Relaxed structures from a DFT study of interstitial H at the coherent twin boundary on (111) in BN (F-43m)

They can include metastable forms and reference structures, such as a clean host or a free molecule. Learned potentials proposed many of the starting structures, and made any amorphous part.

A guest at one site (B192HN192, charge +1), relaxed in r2SCAN:
385
Lattice="7.6573 -4.4209 0 0 8.8419 0 0 0 33.382" pbc="T T T"
N 6.381 -2.213 1.536
N 2.553 -0.002 1.536
N 5.105 -0.003 1.536
N 1.277 2.208 1.536
N 3.829 2.208 1.536
N 6.381 2.208 1.536
N 0 4.418 1.536
N 2.553 4.418 1.536
N 5.105 4.419 1.536
N 1.276 6.629 1.536
N 3.829 6.629 1.536
N 0 8.839 1.535
B 3.829 -0.739 2.048
B 6.381 -0.74 2.048
B 0 1.471 2.047
B 2.553 1.471 2.047
B 5.105 1.471 2.048
B 1.277 3.681 2.048
B 3.829 3.682 2.048
B 6.381 3.681 2.047
B 0 5.891 2.047
B 2.552 5.892 2.048
B 5.104 5.892 2.047
B 1.277 8.102 2.047
N 3.829 -0.74 3.62
N 6.381 -0.74 3.62
N 0 1.471 3.619
N 2.553 1.471 3.62
N 5.105 1.47 3.62
N 1.277 3.681 3.62
N 3.829 3.681 3.62
N 6.381 3.681 3.619
N 0 5.89 3.619
N 2.552 5.891 3.62
N 5.104 5.892 3.62
N 1.277 8.102 3.619
B 5.104 -1.476 4.131
B 1.278 0.734 4.127
B 3.83 0.734 4.131
B 6.381 0.732 4.131
B 0 2.945 4.13
B 2.554 2.945 4.131
B 5.104 2.943 4.13
B 1.277 5.153 4.131
B 3.827 5.155 4.131
B 6.38 5.155 4.127
B 0 7.363 4.126
B 2.553 7.364 4.13
N 5.104 -1.476 5.705
N 1.278 0.734 5.701
N 3.831 0.734 5.705
N 6.381 0.731 5.705
N 0 2.945 5.704
N 2.554 2.944 5.705
N 5.104 2.943 5.704
N 1.276 5.152 5.705
N 3.827 5.155 5.705
N 6.38 5.155 5.701
N 0 7.363 5.701
N 2.554 7.364 5.704
B 6.378 -2.21 6.209
B 2.559 -0.003 6.209
B 5.105 -0.004 6.221
B 1.28 2.211 6.209
B 3.829 2.207 6.219
B 6.379 2.201 6.209
B 0 4.417 6.219
B 2.552 4.417 6.221
B 5.099 4.418 6.209
B 1.279 6.622 6.209
B 3.829 6.628 6.219
B 0 8.837 6.19
N 6.378 -2.209 7.783
N 2.56 -0.004 7.783
N 5.105 -0.005 7.798
N 1.28 2.212 7.783
N 3.827 2.206 7.797
N 6.377 2.199 7.782
N 0 4.418 7.797
N 2.552 4.416 7.798
N 5.097 4.417 7.783
N 1.28 6.62 7.782
N 3.83 6.627 7.797
N 0 8.837 7.776
B 3.834 -0.742 8.32
B 6.38 -0.736 8.319
B 0 1.508 8.254
B 2.556 1.471 8.313
B 5.101 1.465 8.319
B 1.278 3.685 8.319
B 3.824 3.679 8.32
B 6.344 3.658 8.254
B 0 5.886 8.313
B 2.557 5.886 8.319
B 5.102 5.892 8.313
B 1.314 8.079 8.254
N 3.822 -0.736 9.906
N 6.381 -0.748 9.905
N 0 1.469 9.858
N 2.556 1.472 9.901
N 5.111 1.472 9.904
N 1.277 3.673 9.905
N 3.835 3.685 9.906
N 6.374 3.673 9.857
N 0 5.887 9.899
N 2.547 5.893 9.904
N 5.102 5.893 9.901
N 1.283 8.094 9.857
B 0 8.816 9.878
B 6.363 -2.217 10.432
B 2.556 0.013 10.433
B 5.104 -0.003 10.435
B 1.294 2.204 10.432
B 3.837 2.212 10.435
B 6.391 2.194 10.429
B 0 4.409 10.434
B 2.553 4.418 10.435
B 5.101 4.434 10.433
B 1.267 6.615 10.429
B 3.82 6.633 10.435
H 7.656 -4.176 11.278
N 3.826 -2.208 11.994
N 6.383 -2.218 12
N 2.543 0.003 12
N 5.105 0.001 11.995
N 1.274 2.203 12
N 3.832 2.213 11.994
N 6.387 2.219 11.992
N 0 4.419 11.994
N 2.553 4.422 11.995
N 5.115 4.424 12
N 1.271 6.64 11.992
N 0 0.018 12.237
B 2.551 -1.471 12.527
B 5.1 -1.47 12.527
B 3.832 0.741 12.527
B 6.382 0.735 12.525
B 0 2.948 12.529
B 5.107 2.95 12.527
B 2.557 2.951 12.527
B 1.275 5.156 12.525
B 3.825 5.162 12.527
B 6.348 -3.663 12.604
B 1.31 0.758 12.604
B 0 7.344 12.565
N 6.362 -3.67 14.127
N 2.551 -1.47 14.083
N 5.102 -1.47 14.084
N 3.831 0.741 14.084
N 6.382 0.739 14.081
N 1.295 0.751 14.127
N 0 2.949 14.085
N 2.555 2.951 14.084
N 5.106 2.951 14.083
N 1.275 5.16 14.081
N 3.827 5.162 14.084
N 0 7.36 14.107
B 5.093 -2.937 14.633
B 1.283 -0.737 14.631
B 3.828 -0.732 14.613
B 6.38 -0.734 14.612
B 0 1.486 14.636
B 2.564 1.484 14.633
B 5.107 1.476 14.612
B 1.278 3.687 14.612
B 3.829 3.689 14.613
B 6.375 3.684 14.631
B 0 5.89 14.623
B 2.551 5.897 14.612
N 5.098 -2.94 16.177
N 1.278 -0.735 16.175
N 3.828 -0.733 16.167
N 6.38 -0.734 16.166
N 0 1.48 16.178
N 2.559 1.481 16.177
N 5.106 1.477 16.166
N 1.277 3.687 16.166
N 3.83 3.688 16.167
N 6.38 3.686 16.175
N 0 5.893 16.172
N 2.551 5.898 16.166
B 3.825 -2.206 16.699
B 6.378 -2.205 16.701
B 0 0.003 16.701
B 2.555 0.004 16.7
B 5.105 0.003 16.694
B 1.279 2.216 16.701
B 3.832 2.215 16.699
B 6.381 2.211 16.699
B 0 4.422 16.697
B 2.553 4.424 16.694
B 5.102 4.425 16.7
B 1.276 6.632 16.699
N 5.105 0.003 18.248
N 0 4.422 18.249
N 2.553 4.424 18.248
N 3.826 -2.207 18.251
N 6.38 -2.207 18.251
N 0 0.003 18.251
N 2.553 0.003 18.251
N 1.277 2.214 18.251
N 3.831 2.214 18.251
N 6.381 2.212 18.25
N 5.104 4.424 18.251
N 1.276 6.633 18.25
B 6.381 -3.681 18.776
B 2.552 -1.471 18.777
B 5.104 -1.47 18.776
B 1.277 0.74 18.776
B 3.83 0.74 18.776
B 6.381 0.739 18.775
B 5.105 2.95 18.777
B 0 2.95 18.777
B 2.554 2.951 18.776
B 1.276 5.159 18.775
B 3.828 5.161 18.776
B 0 7.37 18.776
N 6.381 -3.682 20.33
N 2.552 -1.471 20.33
N 5.104 -1.471 20.329
N 1.276 0.739 20.33
N 3.829 0.739 20.329
N 6.381 0.738 20.329
N 0 2.949 20.33
N 2.553 2.95 20.329
N 5.105 2.95 20.33
N 1.276 5.159 20.329
N 3.828 5.16 20.329
N 0 7.37 20.33
B 5.105 -2.945 20.854
B 1.276 -0.735 20.854
B 3.829 -0.735 20.854
B 6.381 -0.735 20.854
B 0 1.476 20.854
B 2.553 1.476 20.854
B 5.105 1.476 20.854
B 1.276 3.686 20.854
B 3.829 3.686 20.854
B 6.381 3.686 20.854
B 0 5.896 20.853
B 2.552 5.896 20.854
N 5.105 -2.946 22.409
N 1.276 -0.735 22.41
N 3.829 -0.735 22.409
N 6.381 -0.735 22.409
N 0 1.475 22.409
N 2.553 1.475 22.409
N 5.105 1.475 22.409
N 1.276 3.686 22.409
N 3.829 3.686 22.409
N 6.381 3.686 22.41
N 0 5.896 22.409
N 2.552 5.896 22.409
B 3.829 -2.209 22.932
B 6.381 -2.209 22.932
B 0 0.001 22.932
B 2.553 0.001 22.932
B 5.105 0.001 22.932
B 1.276 2.212 22.932
B 3.829 2.212 22.932
B 6.381 2.212 22.932
B 0 4.422 22.932
B 2.553 4.422 22.932
B 5.105 4.422 22.932
B 1.276 6.633 22.932
N 3.829 -2.21 24.489
N 6.381 -2.21 24.489
N 0 0.001 24.489
N 2.553 0.001 24.489
N 5.105 0.001 24.489
N 1.276 2.211 24.489
N 3.829 2.211 24.489
N 6.381 2.211 24.489
N 0 4.422 24.489
N 2.553 4.422 24.489
N 5.105 4.422 24.489
N 1.276 6.632 24.489
B 6.381 -3.683 25.014
B 2.553 -1.473 25.014
B 5.105 -1.473 25.014
B 1.276 0.737 25.014
B 3.829 0.737 25.014
B 6.381 0.737 25.014
B 0 2.948 25.014
B 2.553 2.948 25.014
B 5.105 2.948 25.014
B 1.276 5.158 25.014
B 3.829 5.158 25.014
B 0 7.369 25.014
N 6.381 -3.684 26.587
N 2.553 -1.474 26.587
N 5.105 -1.474 26.587
N 1.276 0.737 26.587
N 3.829 0.737 26.587
N 6.381 0.737 26.587
N 0 2.947 26.587
N 2.553 2.947 26.587
N 5.105 2.947 26.587
N 1.276 5.158 26.587
N 3.829 5.158 26.587
N 0 7.368 26.587
B 3.829 -2.211 27.109
B 6.381 -2.211 27.109
B 0 0 27.109
B 2.553 0 27.109
B 5.105 0 27.109
B 1.276 2.21 27.109
B 3.829 2.21 27.109
B 6.381 2.21 27.109
B 0 4.421 27.109
B 2.553 4.421 27.109
B 5.105 4.421 27.109
B 1.276 6.631 27.109
N 3.829 -2.211 28.67
N 6.381 -2.211 28.67
N 0 -0.001 28.67
N 2.553 -0.001 28.67
N 5.105 -0.001 28.67
N 1.276 2.21 28.67
N 3.829 2.21 28.67
N 6.381 2.21 28.67
N 0 4.42 28.67
N 2.553 4.42 28.67
N 5.105 4.42 28.67
N 1.276 6.631 28.67
B 5.105 -2.948 29.187
B 1.276 -0.738 29.187
B 3.829 -0.738 29.187
B 6.381 -0.738 29.187
B 0 1.473 29.187
B 2.553 1.473 29.187
B 5.105 1.473 29.187
B 1.276 3.683 29.187
B 3.829 3.683 29.187
B 6.381 3.683 29.187
B 0 5.894 29.187
B 2.553 5.894 29.187
N 3.829 -0.738 30.752
N 6.381 -0.738 30.752
N 0 1.472 30.752
N 2.553 1.472 30.752
N 5.105 1.472 30.752
N 1.276 3.683 30.752
N 3.829 3.683 30.752
N 6.381 3.683 30.752
N 0 5.893 30.752
N 2.553 5.893 30.752
N 5.105 5.893 30.752
N 1.276 8.104 30.752
B 5.105 -1.475 31.267
B 1.276 0.735 31.267
B 3.829 0.735 31.267
B 6.381 0.735 31.267
B 0 2.946 31.267
B 2.553 2.946 31.267
B 5.105 2.946 31.267
B 1.276 5.156 31.267
B 3.829 5.156 31.267
B 6.381 5.156 31.267
B 0 7.367 31.267
B 2.553 7.367 31.267
N 5.105 -1.476 32.835
N 1.276 0.735 32.834
N 3.829 0.735 32.835
N 6.381 0.735 32.835
N 0 2.945 32.835
N 2.553 2.945 32.835
N 5.105 2.945 32.835
N 1.276 5.156 32.835
N 3.829 5.156 32.835
N 6.381 5.156 32.834
N 0 7.366 32.834
N 2.553 7.366 32.835
B 6.381 -2.213 33.348
B 2.553 -0.002 33.348
B 5.105 -0.002 33.348
B 1.276 2.208 33.348
B 3.829 2.208 33.348
B 6.381 2.208 33.348
B 0 4.419 33.348
B 2.553 4.419 33.348
B 5.105 4.419 33.348
B 1.276 6.629 33.348
B 3.829 6.629 33.348
B 0 8.84 33.348

A guest at one site (B192HN192, charge +1), relaxed in r2SCAN:
385
Lattice="7.6573 -4.4209 0 0 8.8419 0 0 0 33.382" pbc="T T T"
N 6.381 -2.213 1.536
N 2.552 -0.003 1.536
N 5.105 -0.003 1.536
N 1.276 2.207 1.536
N 3.829 2.208 1.536
N 6.381 2.207 1.536
N 0 4.418 1.536
N 2.552 4.418 1.536
N 5.105 4.418 1.536
N 1.276 6.628 1.536
N 3.829 6.628 1.536
N 0 8.839 1.536
B 3.829 -0.74 2.05
B 6.381 -0.74 2.05
B 0 1.47 2.05
B 2.552 1.47 2.05
B 5.105 1.47 2.05
B 1.276 3.681 2.05
B 3.829 3.681 2.05
B 6.381 3.681 2.05
B 0 5.891 2.05
B 2.552 5.891 2.05
B 5.105 5.891 2.05
B 1.276 8.102 2.05
N 3.829 -0.741 3.619
N 6.381 -0.741 3.619
N 0 1.47 3.619
N 2.553 1.47 3.619
N 5.105 1.47 3.619
N 1.276 3.68 3.619
N 3.829 3.68 3.619
N 6.381 3.68 3.619
N 0 5.89 3.619
N 2.552 5.89 3.619
N 5.105 5.891 3.619
N 1.276 8.101 3.619
B 5.104 -1.478 4.131
B 1.276 0.733 4.13
B 3.829 0.733 4.131
B 6.381 0.733 4.131
B 0 2.943 4.131
B 2.553 2.943 4.131
B 5.105 2.943 4.131
B 1.276 5.153 4.131
B 3.829 5.153 4.131
B 6.381 5.154 4.131
B 0 7.363 4.131
B 2.552 7.363 4.131
N 5.104 -1.478 5.703
N 1.276 0.732 5.701
N 3.829 0.732 5.702
N 6.381 0.732 5.703
N -0.001 2.943 5.703
N 2.553 2.943 5.703
N 5.105 2.943 5.703
N 1.276 5.152 5.703
N 3.828 5.153 5.703
N 6.38 5.153 5.702
N 0 7.362 5.702
N 2.552 7.362 5.702
B 6.379 -2.215 6.213
B 2.553 -0.006 6.21
B 5.106 -0.005 6.214
B 1.276 2.206 6.21
B 3.83 2.206 6.213
B 6.381 2.204 6.214
B -0.001 4.416 6.214
B 2.553 4.416 6.214
B 5.104 4.416 6.214
B 7.656 4.415 6.21
B 1.276 6.624 6.213
B 3.829 6.625 6.214
N 6.379 -2.215 7.787
N 2.554 -0.007 7.782
N 5.106 -0.006 7.788
N 7.657 -0.005 7.789
N 1.276 2.206 7.782
N 3.831 2.206 7.787
N 6.381 2.203 7.788
N 2.553 4.416 7.789
N 5.103 4.415 7.788
N 7.655 4.414 7.782
N 1.276 6.623 7.786
N 3.829 6.624 7.788
B 7.653 -2.952 8.289
B 3.834 -0.746 8.296
B 6.381 -0.742 8.306
B 2.556 1.469 8.289
B 5.105 1.467 8.306
B 1.276 3.683 8.297
B 3.829 3.679 8.306
B 6.376 3.675 8.296
B -0.001 5.888 8.306
B 2.553 5.888 8.306
B 5.104 5.888 8.306
B 1.276 8.094 8.289
N 7.653 -2.953 9.875
N 3.834 -0.747 9.885
N 6.38 -0.743 9.898
N 2.557 1.468 9.875
N 5.106 1.468 9.897
N 1.276 3.681 9.887
N 3.83 3.678 9.898
N 6.375 3.674 9.885
N 0 5.886 9.897
N 2.553 5.886 9.897
N 5.104 5.889 9.897
N 1.276 8.093 9.874
B 6.374 -2.213 10.411
B 2.571 -0.018 10.353
B 5.106 -0.003 10.417
B 7.654 -0.007 10.417
B 1.276 2.218 10.352
B 3.835 2.208 10.411
B 6.382 2.2 10.416
B 2.556 4.414 10.417
B 5.104 4.418 10.417
B 7.639 4.403 10.353
B 1.276 6.616 10.41
B 3.828 6.621 10.416
N 6.378 -2.214 11.987
N 2.552 -0.012 11.952
N 5.097 -0.001 11.991
N 1.276 2.192 11.952
N 3.832 2.207 11.987
N 6.386 2.207 11.988
N 0 4.407 11.991
N 2.552 4.407 11.991
N 5.113 4.42 11.991
N 1.276 6.62 11.985
N 3.824 6.628 11.988
N 0 8.83 11.952
B 1.276 0.692 12.083
B 6.377 -3.673 12.516
B 5.096 -1.473 12.517
B 7.637 -1.48 12.513
B 3.833 0.748 12.516
B 6.379 0.732 12.516
B 2.573 2.941 12.513
B 5.113 2.948 12.517
B 1.276 5.144 12.516
B 3.83 5.153 12.516
B 0.007 7.347 12.509
B 2.545 7.347 12.509
H 1.276 1.182 13.394
N 6.39 -3.681 14.086
N 2.547 -1.466 14.073
N 5.101 -1.471 14.079
N 3.82 0.74 14.086
N 6.381 0.738 14.078
N 0 2.941 14.086
N 2.552 2.941 14.086
N 5.108 2.95 14.079
N 1.276 5.155 14.078
N 3.829 5.159 14.078
N 0.005 7.376 14.073
N 1.276 0.767 14.304
B 5.1 -2.942 14.611
B 3.827 -0.734 14.61
B 6.375 -0.731 14.611
B 5.109 1.479 14.611
B 1.276 3.687 14.614
B 3.835 3.69 14.611
B 6.382 3.687 14.61
B 0.001 5.893 14.607
B 2.551 5.893 14.607
B 1.276 8.081 14.63
B 7.616 -2.923 14.694
B 2.594 1.498 14.694
N 5.102 -2.941 16.168
N 7.637 -2.931 16.212
N 1.276 -0.737 16.179
N 3.827 -0.732 16.167
N 6.378 -0.731 16.168
N 2.573 1.49 16.212
N 5.107 1.48 16.168
N 1.276 3.688 16.169
N 3.832 3.69 16.168
N 6.383 3.689 16.167
N 0.001 5.899 16.164
N 2.551 5.899 16.164
B 3.826 -2.206 16.696
B 6.368 -2.198 16.718
B 2.559 0.002 16.712
B 5.104 0.007 16.697
B 7.655 0.005 16.696
B 1.276 2.225 16.721
B 3.842 2.223 16.718
B 6.383 2.214 16.696
B 2.554 4.426 16.696
B 5.105 4.428 16.697
B 7.651 4.423 16.712
B 1.276 6.631 16.702
N 3.827 -2.206 18.25
N 7.657 0.005 18.25
N 6.383 2.215 18.25
N 2.553 4.426 18.25
N 7.656 -4.418 18.257
N 6.374 -2.201 18.261
N 2.553 0.003 18.257
N 5.104 0.006 18.251
N 1.276 2.218 18.261
N 3.836 2.22 18.261
N 5.106 4.427 18.251
N 1.276 6.633 18.252
B 6.379 -3.678 18.783
B 2.552 -1.471 18.782
B 5.101 -1.467 18.783
B 7.655 -1.466 18.785
B 1.276 0.741 18.784
B 3.831 0.742 18.783
B 6.381 0.742 18.778
B 2.555 2.955 18.785
B 5.109 2.954 18.783
B 1.276 5.161 18.779
B 3.829 5.163 18.778
B 0 7.371 18.782
N 6.381 -3.68 20.334
N 2.552 -1.47 20.333
N 5.102 -1.468 20.334
N 7.656 -1.468 20.334
N 1.276 0.741 20.334
N 3.829 0.741 20.334
N 6.381 0.741 20.331
N 2.553 2.953 20.334
N 5.107 2.953 20.334
N 1.276 5.161 20.332
N 3.829 5.162 20.331
N 0 7.371 20.333
B 5.104 -2.943 20.859
B 1.276 -0.734 20.859
B 3.828 -0.733 20.86
B 6.38 -0.732 20.859
B -0.001 1.478 20.86
B 2.553 1.478 20.86
B 5.106 1.478 20.859
B 1.276 3.689 20.86
B 3.83 3.689 20.859
B 6.382 3.688 20.86
B 0 5.898 20.858
B 2.552 5.898 20.858
N 5.104 -2.944 22.413
N 1.276 -0.734 22.413
N 3.828 -0.733 22.413
N 6.381 -0.733 22.413
N 0 1.477 22.413
N 2.552 1.477 22.413
N 5.105 1.477 22.413
N 1.276 3.688 22.413
N 3.829 3.688 22.413
N 6.382 3.688 22.413
N 0 5.898 22.412
N 2.552 5.898 22.412
B 3.828 -2.207 22.937
B 6.381 -2.207 22.937
B 0 0.003 22.937
B 2.552 0.003 22.937
B 5.105 0.003 22.937
B 1.276 2.214 22.937
B 3.829 2.214 22.937
B 6.381 2.213 22.937
B 0 4.424 22.937
B 2.553 4.424 22.937
B 5.105 4.424 22.937
B 1.276 6.634 22.937
N 3.828 -2.208 24.492
N 6.381 -2.208 24.492
N 0 0.002 24.492
N 2.552 0.002 24.492
N 5.105 0.002 24.492
N 1.276 2.213 24.492
N 3.829 2.213 24.492
N 6.381 2.213 24.492
N 0 4.423 24.492
N 2.552 4.423 24.492
N 5.105 4.423 24.492
N 1.276 6.634 24.492
B 6.381 -3.682 25.019
B 2.552 -1.472 25.019
B 5.105 -1.472 25.019
B 1.276 0.739 25.019
B 3.829 0.739 25.019
B 6.381 0.739 25.019
B 0 2.949 25.019
B 2.552 2.949 25.019
B 5.105 2.949 25.019
B 1.276 5.16 25.019
B 3.829 5.16 25.019
B 0 7.37 25.019
N 6.381 -3.683 26.589
N 2.552 -1.473 26.589
N 5.105 -1.472 26.589
N 1.276 0.738 26.589
N 3.829 0.738 26.589
N 6.381 0.738 26.589
N 0 2.948 26.589
N 2.552 2.948 26.589
N 5.105 2.948 26.589
N 1.276 5.159 26.589
N 3.829 5.159 26.589
N 0 7.369 26.589
B 3.829 -2.21 27.113
B 6.381 -2.21 27.113
B 0 0.001 27.113
B 2.552 0.001 27.113
B 5.105 0.001 27.113
B 1.276 2.211 27.113
B 3.829 2.211 27.113
B 6.381 2.211 27.113
B 0 4.422 27.113
B 2.552 4.422 27.113
B 5.105 4.422 27.113
B 1.276 6.632 27.113
N 3.829 -2.21 28.672
N 6.381 -2.21 28.672
N 0 0 28.672
N 2.552 0 28.672
N 5.105 0 28.672
N 1.276 2.211 28.672
N 3.829 2.211 28.672
N 6.381 2.211 28.672
N 0 4.421 28.672
N 2.552 4.421 28.672
N 5.105 4.421 28.672
N 1.276 6.632 28.672
B 5.105 -2.947 29.191
B 1.276 -0.737 29.191
B 3.829 -0.737 29.191
B 6.381 -0.737 29.191
B 0 1.474 29.191
B 2.552 1.474 29.191
B 5.105 1.474 29.191
B 1.276 3.684 29.191
B 3.829 3.684 29.191
B 6.381 3.684 29.191
B 0 5.894 29.191
B 2.552 5.894 29.191
N 3.829 -0.738 30.753
N 6.381 -0.738 30.753
N 0 1.473 30.753
N 2.552 1.473 30.753
N 5.105 1.473 30.753
N 1.276 3.683 30.753
N 3.829 3.683 30.753
N 6.381 3.683 30.753
N 0 5.894 30.753
N 2.552 5.894 30.753
N 5.105 5.894 30.753
N 1.276 8.104 30.753
B 5.105 -1.475 31.271
B 1.276 0.736 31.271
B 3.829 0.736 31.271
B 6.381 0.736 31.271
B 0 2.946 31.271
B 2.552 2.946 31.271
B 5.105 2.946 31.271
B 1.276 5.157 31.271
B 3.829 5.157 31.271
B 6.381 5.157 31.271
B 0 7.367 31.271
B 2.552 7.367 31.271
N 5.105 -1.476 32.835
N 1.276 0.735 32.835
N 3.829 0.735 32.835
N 6.381 0.735 32.835
N 0 2.945 32.835
N 2.552 2.945 32.835
N 5.105 2.945 32.835
N 1.276 5.156 32.835
N 3.829 5.156 32.835
N 6.381 5.156 32.835
N 0 7.366 32.835
N 2.552 7.366 32.835
B 6.381 -2.213 33.351
B 2.552 -0.002 33.351
B 5.105 -0.002 33.351
B 1.276 2.208 33.351
B 3.829 2.208 33.351
B 6.381 2.208 33.351
B 0 4.419 33.351
B 2.552 4.419 33.351
B 5.105 4.419 33.351
B 1.276 6.629 33.351
B 3.829 6.629 33.351
B 0 8.84 33.351
